Relaxed structures from a DFT study of Sr on Hf's site in HfO2 (P21/c)

They can include metastable forms and reference structures, such as a clean host or a free molecule. Learned potentials proposed many of the starting structures, and made any amorphous part.

A periodic cell (Hf47O96Sr), relaxed in HSE06:
144
Lattice="-4.2489 10.3633 -5.2169 4.2489 10.3633 5.2169 11.0918 -5.1816 -5.2374" pbc="T T T"
Sr 7.868 5.212 -8.984
O 6.093 6.563 -7.855
O 6.467 3.709 -7.672
O 6.696 9.04 -7.737
O 8.493 11.254 -7.05
O 8.441 0.778 -7.013
O 3.333 6.018 -7.028
O 8.595 6.053 -6.885
Hf 5.095 4.965 -6.76
Hf 5.103 10.131 -6.772
Hf 7.348 2.373 -6.363
Hf 7.3 7.515 -6.332
Hf 2.238 7.552 -6.346
O 9.022 -1.734 -6.05
O 3.893 3.468 -6.012
O 9.049 3.5 -6.04
O 3.929 8.626 -6.045
O 9.018 8.651 -6.02
O -1.273 8.767 -5.845
O 10.798 -3.872 -5.447
O 5.76 1.268 -5.36
O 10.843 1.269 -5.367
O 0.631 6.434 -5.346
O 5.727 6.425 -5.3
O 10.894 6.454 -5.255
O 10.938 11.541 -5.346
O 0.632 11.621 -5.33
O 5.713 11.61 -5.344
O 6.236 3.924 -5.106
O 1.154 9.113 -5.125
O 6.216 9.097 -5.124
O -2.112 12.231 -4.474
O 8.058 1.734 -4.427
O 2.913 6.918 -4.421
O 8.018 6.917 -4.391
O 8.031 12.043 -4.449
O 2.92 12.101 -4.41
Hf 4.681 2.8 -4.16
Hf -0.262 7.902 -4.186
Hf -0.459 13.206 -4.156
Hf 9.712 13.15 -4.152
Hf 9.815 -2.437 -4.14
Hf 9.761 2.81 -4.143
Hf 4.655 7.98 -4.142
Hf 9.715 7.98 -4.119
Hf 4.652 13.169 -4.146
Hf 6.907 0.211 -3.714
Hf 11.988 0.209 -3.715
Hf 1.811 5.356 -3.686
Hf 6.861 5.388 -3.702
Hf 12.007 5.409 -3.656
Hf 11.913 10.46 -3.666
Hf 1.758 10.615 -3.697
Hf 6.85 10.564 -3.714
Hf 6.866 15.752 -3.712
O 8.614 -0.884 -3.437
O 3.517 4.318 -3.426
O 8.598 4.329 -3.431
O 3.445 9.488 -3.418
O 8.573 9.487 -3.402
O 3.473 14.689 -3.412
O 8.551 14.667 -3.441
O -2.154 8.077 -3.342
O 10.404 11.624 -2.771
O 5.316 1.321 -2.737
O 10.419 1.331 -2.748
O 0.252 6.496 -2.726
O 5.307 6.527 -2.719
O 10.404 6.521 -2.705
O 0.16 11.703 -2.692
O 5.291 11.689 -2.74
O 5.292 16.878 -2.726
O 0.451 9.086 -2.574
O 5.788 -1.339 -2.51
O 0.678 3.844 -2.508
O 5.804 3.839 -2.505
O 10.882 3.848 -2.515
O 5.769 9.029 -2.513
O 10.888 9.014 -2.505
O 0.695 14.236 -2.467
O 5.777 14.198 -2.515
O 2.519 0.884 -1.83
O 7.623 0.857 -1.816
O 7.602 6.045 -1.793
O 12.71 6.049 -1.805
O 2.528 6.067 -1.809
O 2.47 11.222 -1.801
O 7.607 11.237 -1.826
O 2.514 16.444 -1.735
Hf 4.223 -0.202 -1.537
Hf -0.899 4.945 -1.515
Hf 4.256 4.982 -1.525
Hf 9.325 4.971 -1.532
Hf 4.216 10.156 -1.539
Hf 9.321 10.168 -1.523
Hf -0.907 15.319 -1.513
Hf 4.229 15.322 -1.543
Hf -0.827 10.254 -1.326
Hf 1.271 17.974 -1.15
Hf 1.35 2.38 -1.07
Hf 6.448 2.373 -1.104
Hf 11.53 2.372 -1.11
Hf 1.319 7.541 -1.086
Hf 6.441 7.562 -1.088
Hf 11.555 7.557 -1.066
Hf 6.451 12.744 -1.097
Hf 1.35 12.771 -1.065
O 8.158 3.447 -0.821
O 3.085 3.506 -0.849
O 13.16 3.503 -0.813
O 3.008 8.665 -0.824
O 8.144 8.658 -0.793
O 3.064 13.812 -0.818
O 9.975 6.438 -0.11
O 4.872 6.457 -0.109
O 4.878 11.632 -0.134
O 0.097 19.291 -0.053
O 0.244 3.946 0.106
O 10.442 3.923 0.099
O 5.394 3.956 0.105
O 0.275 9.118 0.141
O 5.335 9.12 0.081
O 10.46 9.112 0.102
O 0.233 14.226 0.141
O 5.366 14.294 0.1
O 2.06 6.91 0.769
O 7.173 6.91 0.813
O 12.286 6.91 0.807
O 2.094 12.092 0.821
O 7.206 12.066 0.782
O 2.05 17.362 0.913
Hf 3.779 7.997 1.057
Hf 8.903 7.985 1.083
Hf 3.813 13.163 1.088
Hf 6.005 5.407 1.534
Hf 6.01 10.589 1.506
O 2.652 4.373 1.795
O 7.702 9.449 1.849
O 2.612 9.486 1.815
O 2.634 14.713 1.763
O 4.443 6.548 2.489
O 4.457 11.683 2.458
O 4.942 9.042 2.671
Hf 3.345 10.147 3.704

A periodic cell (Hf47O96Sr, charge +1, net moment 1 μB), relaxed in HSE06:
144
Lattice="-4.2489 10.3633 -5.2169 4.2489 10.3633 5.2169 11.0918 -5.1816 -5.2374" pbc="T T T"
Sr 7.74 5.296 -8.95
O 6.09 6.638 -7.815
O 6.637 9.117 -7.761
O 6.514 3.725 -7.661
O 8.473 0.875 -7.054
O 8.486 11.243 -7.079
O 3.346 6.039 -7.022
Hf 5.031 10.181 -6.771
Hf 5.075 4.967 -6.746
Hf 7.148 7.716 -6.358
Hf 7.284 2.349 -6.317
Hf 2.196 7.557 -6.321
O 8.426 6.039 -6.203
O 8.99 -1.685 -6.038
O 9.041 3.438 -6.041
O 3.887 3.462 -6.017
O 3.93 8.631 -6.027
O 8.993 8.644 -6.05
O -1.227 8.667 -5.97
O 10.807 -3.825 -5.458
O 5.72 1.235 -5.35
O 10.852 11.555 -5.356
O 10.854 1.272 -5.345
O 0.646 6.434 -5.342
O 10.941 6.428 -5.343
O 5.784 6.458 -5.25
O 0.607 11.634 -5.306
O 5.713 11.607 -5.343
O 6.192 3.901 -5.104
O 1.117 9.112 -5.107
O 6.224 9.091 -5.116
O 8.319 6.519 -4.837
O 8.047 12.024 -4.464
O 8.032 1.703 -4.426
O 2.93 6.91 -4.409
O 2.925 12.089 -4.431
Hf 9.761 -2.386 -4.171
Hf 9.864 8.002 -4.187
O -2.267 12.517 -4.152
Hf 9.726 13.15 -4.156
Hf 4.623 2.784 -4.146
Hf 9.735 2.799 -4.148
Hf -0.439 7.986 -4.115
Hf 4.627 7.973 -4.115
Hf -0.32 13.196 -4.122
Hf 4.649 13.176 -4.141
Hf 6.848 0.206 -3.716
Hf 11.951 0.252 -3.739
Hf 6.802 5.307 -3.688
Hf 1.765 5.39 -3.713
Hf 12.02 5.4 -3.696
Hf 1.775 10.564 -3.687
Hf 6.868 10.571 -3.7
Hf 12.001 10.589 -3.72
Hf 6.87 15.757 -3.716
O 8.566 -0.871 -3.427
O 3.489 4.312 -3.42
O 8.535 4.253 -3.398
O 8.527 9.331 -3.425
O 3.505 9.517 -3.429
O 3.474 14.662 -3.402
O 8.579 14.684 -3.423
O -1.368 9.521 -3.272
O 10.421 6.522 -2.773
O 10.402 11.627 -2.767
O 5.289 1.34 -2.715
O 10.401 1.353 -2.742
O 0.207 6.513 -2.719
O 5.294 6.497 -2.705
O 0.211 11.705 -2.692
O 5.319 11.693 -2.737
O 5.308 16.884 -2.742
O 5.788 -1.33 -2.501
O 0.681 3.855 -2.504
O 5.798 3.86 -2.506
O 10.872 3.866 -2.52
O 5.785 9.016 -2.509
O 10.907 9.017 -2.544
O 0.675 14.228 -2.504
O 5.788 14.203 -2.511
O 0.849 9.016 -2.425
O 7.703 6.204 -2.011
O 7.638 11.235 -1.855
O 7.597 0.887 -1.824
O 2.509 6.023 -1.81
O 12.725 6.061 -1.836
O 2.535 11.242 -1.812
O 2.528 16.437 -1.819
O 2.467 0.866 -1.694
Hf 9.334 4.978 -1.562
Hf 9.337 10.124 -1.559
Hf 4.205 -0.218 -1.504
Hf -0.909 4.982 -1.529
Hf 4.216 4.968 -1.518
Hf 4.238 10.148 -1.523
Hf -0.909 15.335 -1.526
Hf 4.239 15.337 -1.533
Hf -0.732 10.057 -1.436
Hf 1.298 2.444 -1.109
Hf 6.442 2.382 -1.091
Hf 11.532 2.379 -1.11
Hf 1.379 7.523 -1.075
Hf 6.451 7.567 -1.104
Hf 11.558 7.556 -1.107
Hf 1.377 12.737 -1.091
Hf 6.442 12.732 -1.102
Hf 1.31 17.928 -1.082
O 3.096 3.431 -0.814
O 8.125 3.515 -0.804
O 13.164 3.508 -0.811
O 3.09 8.626 -0.8
O 8.133 8.686 -0.774
O 3.06 13.843 -0.804
O 4.896 6.446 -0.111
O 9.987 6.44 -0.145
O 4.882 11.619 -0.13
O 0.11 19.325 -0.026
O 10.447 3.917 0.096
O 0.223 3.968 0.085
O 5.401 3.955 0.101
O 0.275 9.078 0.14
O 5.384 9.115 0.107
O 10.463 9.1 0.086
O 0.249 14.263 0.104
O 5.372 14.284 0.103
O 7.23 6.861 0.74
O 2.107 6.877 0.802
O 12.296 6.899 0.779
O 2.106 12.083 0.8
O 7.18 12.061 0.801
O 2.056 17.305 0.824
Hf 3.817 7.989 1.084
Hf 8.907 7.999 1.075
Hf 3.806 13.17 1.077
Hf 6.041 5.424 1.53
Hf 6.001 10.567 1.535
O 2.589 4.271 1.75
O 2.623 9.479 1.812
O 7.715 9.479 1.849
O 2.627 14.681 1.799
O 4.439 6.505 2.495
O 4.466 11.705 2.464
O 4.942 9.027 2.69
Hf 3.355 10.143 3.698

A periodic cell (Hf47O96Sr, charge +2, net moment 2 μB), relaxed in HSE06:
144
Lattice="-4.2489 10.3633 -5.2169 4.2489 10.3633 5.2169 11.0918 -5.1816 -5.2374" pbc="T T T"
Sr 7.83 5.264 -8.945
O 6.143 6.612 -7.827
O 6.633 9.113 -7.758
O 6.547 3.733 -7.672
O 8.478 0.881 -7.054
O 8.485 11.249 -7.088
O 3.366 6.041 -7.031
Hf 5.092 4.963 -6.753
Hf 5.031 10.186 -6.772
Hf 7.145 7.724 -6.351
Hf 7.277 2.346 -6.315
Hf 2.222 7.56 -6.343
O 8.438 6.053 -6.185
O 9 -1.695 -6.038
O 3.892 3.462 -6.017
O 9.035 3.463 -6.048
O 3.937 8.63 -6.031
O -1.246 8.668 -5.975
O 8.988 8.651 -6.034
O 10.837 -3.845 -5.43
O 10.844 1.276 -5.35
O 0.649 6.42 -5.363
O 10.853 11.558 -5.356
O 5.721 1.234 -5.346
O 5.785 6.462 -5.253
O 10.941 6.453 -5.297
O 0.599 11.633 -5.299
O 5.713 11.613 -5.344
O 6.197 3.901 -5.109
O 1.12 9.098 -5.124
O 6.216 9.096 -5.113
O 8.318 6.527 -4.819
O 8.05 12.023 -4.465
O 8.032 1.708 -4.426
O 2.921 6.903 -4.418
O 2.92 12.091 -4.434
Hf 9.775 -2.402 -4.166
Hf -0.403 7.853 -4.232
Hf 9.858 8.02 -4.162
Hf 9.729 13.153 -4.154
Hf 4.627 2.777 -4.15
Hf 9.726 2.795 -4.133
Hf 4.617 7.975 -4.113
O -2.261 12.514 -4.146
Hf -0.323 13.208 -4.114
Hf 4.653 13.175 -4.149
Hf 6.853 0.198 -3.715
Hf 11.939 0.245 -3.735
Hf 6.795 5.308 -3.686
Hf 1.79 5.364 -3.71
Hf 12.037 5.413 -3.659
Hf 1.753 10.594 -3.707
Hf 6.861 10.577 -3.699
Hf 11.992 10.586 -3.712
Hf 6.876 15.753 -3.718
O 8.572 -0.874 -3.43
O 3.496 4.305 -3.412
O 8.54 4.263 -3.404
O 8.516 9.336 -3.411
O 3.452 9.497 -3.423
O 3.469 14.661 -3.41
O 8.585 14.676 -3.418
O -1.164 9.512 -3.272
O 10.4 11.633 -2.76
O 5.287 1.335 -2.712
O 10.397 1.354 -2.742
O 0.226 6.514 -2.73
O 5.287 6.498 -2.707
O 10.426 6.534 -2.75
O 0.186 11.728 -2.664
O 5.303 11.688 -2.738
O 5.316 16.88 -2.743
O 5.789 -1.332 -2.512
O 0.683 3.853 -2.504
O 5.8 3.858 -2.507
O 10.871 3.868 -2.515
O 5.76 9.021 -2.512
O 10.908 9.03 -2.537
O 0.673 14.245 -2.498
O 5.789 14.197 -2.52
O 0.72 9.07 -2.449
O 7.697 6.208 -2.011
O 7.63 11.238 -1.854
O 7.594 0.885 -1.824
O 2.509 6.022 -1.806
O 12.737 6.066 -1.817
O 2.503 11.239 -1.821
O 2.528 16.441 -1.819
O 2.467 0.862 -1.691
Hf 9.332 4.983 -1.558
Hf 9.327 10.129 -1.551
Hf 4.236 15.32 -1.558
Hf 4.207 -0.217 -1.515
Hf -0.917 4.97 -1.529
Hf 4.224 4.967 -1.511
Hf 4.217 10.156 -1.53
Hf -0.917 15.336 -1.52
Hf -0.758 10.121 -1.303
Hf 1.306 2.443 -1.103
Hf 6.442 2.385 -1.096
Hf 11.537 2.385 -1.106
Hf 1.364 7.493 -1.066
Hf 6.444 7.572 -1.107
Hf 11.554 7.561 -1.094
Hf 6.443 12.733 -1.101
Hf 1.376 12.755 -1.085
Hf 1.285 17.925 -1.104
O 3.096 3.435 -0.809
O 8.125 3.512 -0.81
O 13.176 3.507 -0.805
O 3.027 8.648 -0.809
O 8.123 8.692 -0.769
O 3.063 13.838 -0.81
O 9.986 6.44 -0.137
O 4.885 6.453 -0.114
O 4.876 11.621 -0.131
O 0.127 19.331 -0.015
O 10.449 3.919 0.095
O 0.223 3.967 0.087
O 5.402 3.959 0.101
O 5.35 9.115 0.099
O 10.461 9.098 0.084
O 0.244 14.268 0.113
O 5.374 14.284 0.098
O 0.272 9.098 0.152
O 7.222 6.864 0.737
O 2.094 6.866 0.78
O 12.304 6.897 0.784
O 2.111 12.086 0.803
O 7.176 12.061 0.803
O 2.046 17.32 0.824
Hf 3.803 7.993 1.077
Hf 8.903 7.994 1.073
Hf 3.812 13.168 1.078
Hf 6.036 5.43 1.527
Hf 5.996 10.567 1.533
O 2.577 4.264 1.759
O 2.619 9.473 1.826
O 7.708 9.476 1.849
O 2.631 14.693 1.792
O 4.427 6.512 2.489
O 4.466 11.704 2.471
O 4.936 9.026 2.687
Hf 3.367 10.145 3.713

A periodic cell (Hf47O96Sr, charge -2), relaxed in HSE06:
144
Lattice="-4.2489 10.3633 -5.2169 4.2489 10.3633 5.2169 11.0918 -5.1816 -5.2374" pbc="T T T"
Hf 7.715 5.392 -8.936
O 6.159 6.568 -7.955
O 6.515 4.003 -7.898
O 6.666 9.048 -7.729
O 8.498 0.647 -7.087
O 8.47 6.043 -7.041
O 3.332 6.057 -7.036
O 8.504 11.243 -7.044
Hf 5.047 4.983 -6.768
Hf 5.073 10.15 -6.754
Sr 7.308 2.452 -6.355
Hf 2.176 7.565 -6.309
Hf 7.303 7.565 -6.333
O 9.069 -1.798 -6.066
O 3.893 3.44 -6.052
O 9.278 3.502 -5.962
O -1.19 8.632 -6.027
O 3.905 8.627 -6.037
O 9.028 8.65 -6.039
O 5.724 6.509 -5.369
O 10.867 11.625 -5.395
O 10.862 -3.945 -5.346
O 10.872 1.235 -5.333
O 0.617 6.44 -5.332
O 10.856 6.444 -5.342
O 0.615 11.616 -5.315
O 5.713 11.629 -5.343
O 5.583 1.156 -5.213
O 6.056 4.071 -5.055
O 1.106 9.111 -5.11
O 6.211 9.129 -5.128
O 2.925 6.91 -4.417
O 8.04 6.905 -4.437
O -2.174 12.101 -4.408
O 2.912 12.12 -4.388
O 8.022 12.076 -4.446
O 8.1 1.702 -4.206
Hf 4.653 7.988 -4.157
Hf 9.753 13.169 -4.161
Hf 9.759 -2.369 -4.15
Hf 4.648 2.799 -4.143
Hf 9.765 2.808 -4.126
Hf -0.47 7.993 -4.127
Hf 9.76 7.986 -4.144
Hf -0.459 13.176 -4.132
Hf 4.65 13.168 -4.147
Hf 6.861 0.241 -3.697
Hf 11.989 0.213 -3.711
Hf 1.757 5.396 -3.691
Hf 6.852 5.416 -3.707
Hf 12.008 5.393 -3.713
Hf 1.761 10.583 -3.7
Hf 6.875 10.574 -3.705
Hf 12.001 10.56 -3.705
Hf 6.846 15.76 -3.717
O 8.585 -0.89 -3.416
O 3.464 4.319 -3.411
O 8.578 4.339 -3.424
O -1.643 9.498 -3.411
O 3.487 9.515 -3.443
O 8.554 9.454 -3.42
O 8.476 14.625 -3.427
O 3.49 14.703 -3.444
O 10.318 11.601 -2.872
O 10.451 1.318 -2.707
O 5.292 1.354 -2.674
O 0.193 6.522 -2.719
O 5.297 6.522 -2.736
O 10.42 6.5 -2.738
O 0.218 11.729 -2.725
O 5.298 11.696 -2.737
O 5.283 16.887 -2.729
O 5.774 -1.338 -2.505
O 0.705 3.826 -2.512
O 10.894 3.844 -2.509
O 5.782 3.85 -2.481
O 0.686 9.037 -2.513
O 5.782 9.023 -2.513
O 10.892 8.99 -2.527
O 0.688 14.224 -2.497
O 5.764 14.205 -2.512
O 2.495 0.856 -1.795
O 2.496 6.049 -1.804
O 12.734 6.025 -1.815
O 7.607 6.057 -1.796
O 2.491 11.206 -1.797
O 7.597 11.217 -1.812
O 2.497 16.397 -1.801
O 7.563 0.806 -1.731
Hf 4.224 -0.209 -1.524
Hf -0.89 4.945 -1.548
Hf 4.215 4.968 -1.535
Hf 9.325 4.966 -1.546
Hf 4.22 10.141 -1.539
Hf -0.859 10.171 -1.518
Hf 9.36 10.176 -1.535
Hf -0.882 15.333 -1.522
Hf 4.221 15.331 -1.533
Hf 1.33 2.373 -1.078
Hf 6.431 2.374 -1.086
Hf 11.547 2.366 -1.104
Hf 11.559 7.549 -1.104
Hf 1.314 7.569 -1.071
Hf 6.451 7.571 -1.093
Hf 1.335 12.744 -1.087
Hf 6.439 12.736 -1.103
Hf 1.328 17.921 -1.094
O 3.073 13.789 -0.852
O 8.157 3.445 -0.829
O 3.053 3.455 -0.811
O 13.266 3.46 -0.83
O 3.08 8.61 -0.833
O 8.167 8.652 -0.81
O 4.891 6.437 -0.128
O 9.974 6.438 -0.131
O 4.868 11.602 -0.132
O 0.256 3.906 0.123
O 5.352 3.93 0.114
O 10.449 3.928 0.086
O 0.415 9.119 0.146
O 5.368 9.11 0.1
O 10.511 9.078 0.091
O 0.245 14.274 0.107
O 5.359 14.296 0.092
O 0.26 19.458 0.066
O 2.095 6.89 0.801
O 7.179 6.929 0.809
O 12.294 6.887 0.79
O 2.083 12.081 0.796
O 7.129 12.123 0.818
O 2.06 17.282 0.816
Hf 3.799 7.983 1.07
Hf 8.913 8.006 1.066
Hf 3.816 13.15 1.066
Hf 6.015 5.403 1.51
Hf 6.013 10.577 1.517
O 2.67 14.652 1.724
O 2.625 4.317 1.804
O 2.65 9.497 1.801
O 7.734 9.511 1.796
O 4.453 6.518 2.473
O 4.444 11.687 2.495
O 4.944 9.02 2.702
Hf 3.37 10.137 3.689

A periodic cell (Hf47O96Sr, charge -1, net moment 1 μB), relaxed in HSE06:
144
Lattice="-4.2489 10.3633 -5.2169 4.2489 10.3633 5.2169 11.0918 -5.1816 -5.2374" pbc="T T T"
Hf 7.73 5.395 -8.92
O 6.165 6.514 -7.971
O 6.661 9.012 -7.779
O 6.654 3.843 -7.728
O 8.46 0.845 -7.017
O 3.359 6.031 -7.015
O 8.483 6.042 -7.046
O 8.477 11.22 -7.041
Hf 5.097 4.947 -6.756
Hf 5.099 10.128 -6.766
Hf 2.183 7.621 -6.458
Hf 7.302 2.384 -6.311
Hf 7.296 7.563 -6.309
O 3.856 8.644 -6.263
O 9.04 -1.763 -6.068
O 9.065 8.61 -6.06
O 3.914 3.453 -6.028
O 9.034 3.451 -6.049
O -1.206 8.649 -6.019
O 5.875 6.295 -5.396
O 0.58 6.476 -5.362
O 0.603 11.658 -5.355
O 10.848 -3.938 -5.346
O 5.738 1.244 -5.34
O 10.849 1.25 -5.344
O 10.843 6.429 -5.34
O 5.698 11.64 -5.339
O 10.858 11.617 -5.341
O 1.089 9.159 -5.155
O 6.325 9.179 -5.231
O 6.232 3.857 -5.098
O 2.43 6.921 -4.496
O 8.05 1.741 -4.43
O 8.061 6.918 -4.414
O -2.188 12.089 -4.408
O 8.035 12.067 -4.431
O 2.892 12.157 -4.404
Hf 9.769 -2.375 -4.152
Hf 9.78 2.798 -4.151
Hf 9.75 13.151 -4.154
Hf 4.662 2.791 -4.139
Sr 4.565 7.868 -4.11
Hf -0.436 8.012 -4.13
Hf 9.765 7.988 -4.146
Hf -0.464 13.176 -4.147
Hf 4.654 13.163 -4.149
Hf 6.889 0.224 -3.726
Hf 11.982 0.206 -3.716
Hf 6.909 5.382 -3.697
Hf 11.981 5.386 -3.709
Hf 6.835 10.532 -3.712
Hf 1.752 10.613 -3.685
Hf 11.993 10.583 -3.712
Hf 6.882 15.755 -3.71
Hf 1.698 5.254 -3.603
O 8.637 -0.807 -3.513
O 8.621 4.304 -3.428
O 3.504 4.361 -3.443
O -1.632 9.499 -3.42
O 8.602 9.504 -3.436
O 3.443 9.701 -3.381
O 3.48 14.686 -3.415
O 8.597 14.674 -3.448
O 5.305 16.889 -2.759
O 5.293 1.315 -2.742
O 10.428 1.334 -2.735
O 0.173 6.492 -2.7
O 10.439 6.518 -2.738
O 0.156 11.722 -2.715
O 5.311 11.726 -2.721
O 10.427 11.701 -2.738
O 5.75 -1.304 -2.574
O 5.43 6.361 -2.571
O 0.648 3.809 -2.483
O 5.789 3.794 -2.508
O 10.921 3.836 -2.516
O 0.67 9.024 -2.508
O 10.91 9.028 -2.519
O 0.675 14.224 -2.502
O 5.79 14.217 -2.505
O 5.859 9.103 -2.398
O 2.479 0.858 -1.803
O 7.615 0.88 -1.832
O 12.715 6.021 -1.799
O 2.528 6.055 -1.822
O 7.719 6.096 -1.823
O 7.641 11.256 -1.819
O 2.518 16.426 -1.801
O 2.445 11.26 -1.741
Hf 9.336 10.153 -1.552
Hf 4.21 15.297 -1.555
Hf 4.208 -0.193 -1.539
Hf -0.921 4.966 -1.506
Hf 4.265 4.971 -1.507
Hf 9.355 4.967 -1.533
Hf -0.899 10.155 -1.527
Hf 4.198 10.161 -1.546
Hf -0.898 15.33 -1.521
Hf 1.321 2.355 -1.069
Hf 6.451 2.367 -1.1
Hf 11.545 2.356 -1.092
Hf 1.329 7.554 -1.09
Hf 6.444 7.557 -1.097
Hf 11.551 7.555 -1.105
Hf 6.451 12.725 -1.101
Hf 1.289 12.753 -1.081
Hf 1.331 17.929 -1.071
O 3.035 3.449 -0.825
O 13.277 3.432 -0.832
O 8.162 3.474 -0.817
O 3.05 8.623 -0.823
O 8.175 8.65 -0.816
O 3.031 13.823 -0.809
O 4.856 6.447 -0.072
O 10.004 6.434 -0.124
O 4.865 11.63 -0.114
O 0.244 3.926 0.097
O 5.352 3.95 0.106
O 10.48 3.923 0.103
O 0.249 9.101 0.106
O 5.336 9.099 0.143
O 10.486 9.107 0.08
O 0.246 14.303 0.12
O 5.332 14.288 0.107
O 0.234 19.462 0.123
O 2.059 6.906 0.799
O 7.188 6.896 0.79
O 12.284 6.924 0.812
O 2.034 12.111 0.836
O 7.166 12.094 0.809
O 2.084 17.275 0.818
Hf 8.89 8.002 1.043
Hf 3.787 7.985 1.088
Hf 3.756 13.141 1.075
Hf 6 5.41 1.527
Hf 5.987 10.571 1.514
O 2.622 4.328 1.79
O 2.618 9.506 1.796
O 7.697 9.487 1.794
O 2.63 14.693 1.796
O 4.446 6.523 2.515
O 4.422 11.687 2.496
O 4.915 9.026 2.736
Hf 3.347 10.136 3.701

A periodic cell (Hf47O96Sr, charge +1, net moment 1 μB), relaxed in HSE06:
144
Lattice="-4.2489 10.3633 -5.2169 4.2489 10.3633 5.2169 11.0918 -5.1816 -5.2374" pbc="T T T"
Sr 7.831 5.257 -8.936
O 6.146 6.614 -7.815
O 6.531 3.711 -7.658
O 6.642 9.111 -7.749
O 8.49 0.881 -7.054
O 3.368 6.038 -7.024
O 8.469 11.256 -7.049
Hf 5.033 10.193 -6.774
Hf 5.095 4.96 -6.749
Hf 7.288 2.337 -6.312
Hf 2.223 7.557 -6.336
Hf 7.143 7.725 -6.339
O 8.432 6.049 -6.178
O 8.996 -1.689 -6.028
O 3.894 3.46 -6.022
O 9.034 3.464 -6.038
O 3.939 8.629 -6.029
O 8.991 8.64 -6.036
O -1.245 8.677 -5.971
O 10.782 -3.858 -5.425
O 0.654 6.411 -5.36
O 5.727 1.232 -5.346
O 10.854 1.273 -5.35
O 10.94 6.459 -5.294
O 0.62 11.622 -5.314
O 5.712 11.614 -5.338
O 10.859 11.566 -5.349
O 5.782 6.46 -5.245
O 6.199 3.899 -5.103
O 1.122 9.089 -5.116
O 6.214 9.098 -5.106
O 8.319 6.525 -4.812
O 8.039 1.702 -4.423
O 2.919 6.904 -4.412
O 8.041 12.037 -4.444
O 2.932 12.086 -4.431
O -2.169 12.292 -4.383
Hf 9.785 -2.404 -4.161
Hf -0.398 7.849 -4.232
Hf 9.861 8.022 -4.161
Hf 9.734 13.149 -4.153
Hf 4.629 2.779 -4.15
Hf 9.736 2.788 -4.13
Hf 4.609 7.981 -4.107
Hf -0.462 13.199 -4.129
Hf 4.651 13.178 -4.145
Hf 6.855 0.198 -3.708
Hf 11.985 0.234 -3.719
Hf 6.796 5.306 -3.682
Hf 1.787 5.353 -3.695
Hf 12.037 5.42 -3.659
Hf 1.736 10.612 -3.709
Hf 6.86 10.579 -3.695
Hf 11.999 10.585 -3.709
Hf 6.88 15.755 -3.714
O 8.573 -0.875 -3.421
O 3.509 4.317 -3.423
O 8.541 4.256 -3.4
O 8.518 9.339 -3.413
O 3.446 9.503 -3.422
O 3.465 14.655 -3.402
O 8.591 14.686 -3.42
O -1.167 9.474 -3.248
O 10.402 11.621 -2.758
O 5.293 1.338 -2.72
O 10.399 1.352 -2.736
O 0.229 6.516 -2.726
O 5.294 6.506 -2.702
O 10.42 6.535 -2.749
O 0.171 11.722 -2.658
O 5.306 11.692 -2.734
O 5.318 16.879 -2.739
O 5.792 -1.333 -2.506
O 0.686 3.851 -2.491
O 5.805 3.861 -2.504
O 10.87 3.868 -2.511
O 5.757 9.025 -2.51
O 10.907 9.027 -2.529
O 0.683 14.24 -2.475
O 5.79 14.2 -2.516
O 0.73 9.075 -2.439
O 7.698 6.205 -2.01
O 2.5 0.863 -1.784
O 7.594 0.888 -1.819
O 2.517 6.035 -1.802
O 12.724 6.063 -1.811
O 7.63 11.231 -1.848
O 2.504 11.252 -1.824
O 2.532 16.439 -1.817
Hf 9.33 4.981 -1.556
Hf 4.23 15.316 -1.553
Hf 4.213 -0.218 -1.519
Hf -0.895 4.957 -1.517
Hf 4.234 4.974 -1.505
Hf 9.329 10.126 -1.547
Hf 4.212 10.16 -1.532
Hf -0.917 15.339 -1.534
Hf -0.756 10.126 -1.303
Hf 6.426 2.389 -1.078
Hf 11.532 2.388 -1.099
Hf 1.365 7.499 -1.063
Hf 6.441 7.57 -1.1
Hf 11.555 7.562 -1.087
Hf 6.442 12.733 -1.1
Hf 1.37 12.766 -1.091
Hf 1.287 17.926 -1.105
Hf 1.343 2.384 -1.046
O 3.089 3.472 -0.842
O 8.122 3.518 -0.801
O 13.172 3.507 -0.799
O 3.029 8.658 -0.808
O 8.126 8.681 -0.775
O 3.068 13.836 -0.797
O 9.987 6.437 -0.137
O 4.879 6.455 -0.106
O 4.877 11.62 -0.129
O 0.128 19.326 -0.017
O 5.382 3.948 0.104
O 10.447 3.923 0.101
O 0.23 3.958 0.112
O 5.353 9.11 0.094
O 10.455 9.097 0.09
O 0.246 14.269 0.126
O 5.38 14.276 0.106
O 0.269 9.106 0.156
O 7.219 6.844 0.735
O 2.081 6.911 0.794
O 12.294 6.908 0.796
O 2.11 12.089 0.811
O 7.187 12.058 0.784
O 2.056 17.309 0.818
Hf 3.806 8.001 1.083
Hf 8.897 7.982 1.074
Hf 3.818 13.164 1.098
Hf 6.011 5.402 1.532
Hf 6.003 10.57 1.528
O 2.642 4.391 1.788
O 2.617 9.48 1.828
O 7.713 9.458 1.836
O 2.632 14.685 1.802
O 4.442 6.533 2.499
O 4.459 11.687 2.476
O 4.939 9.033 2.687
Hf 3.363 10.147 3.717
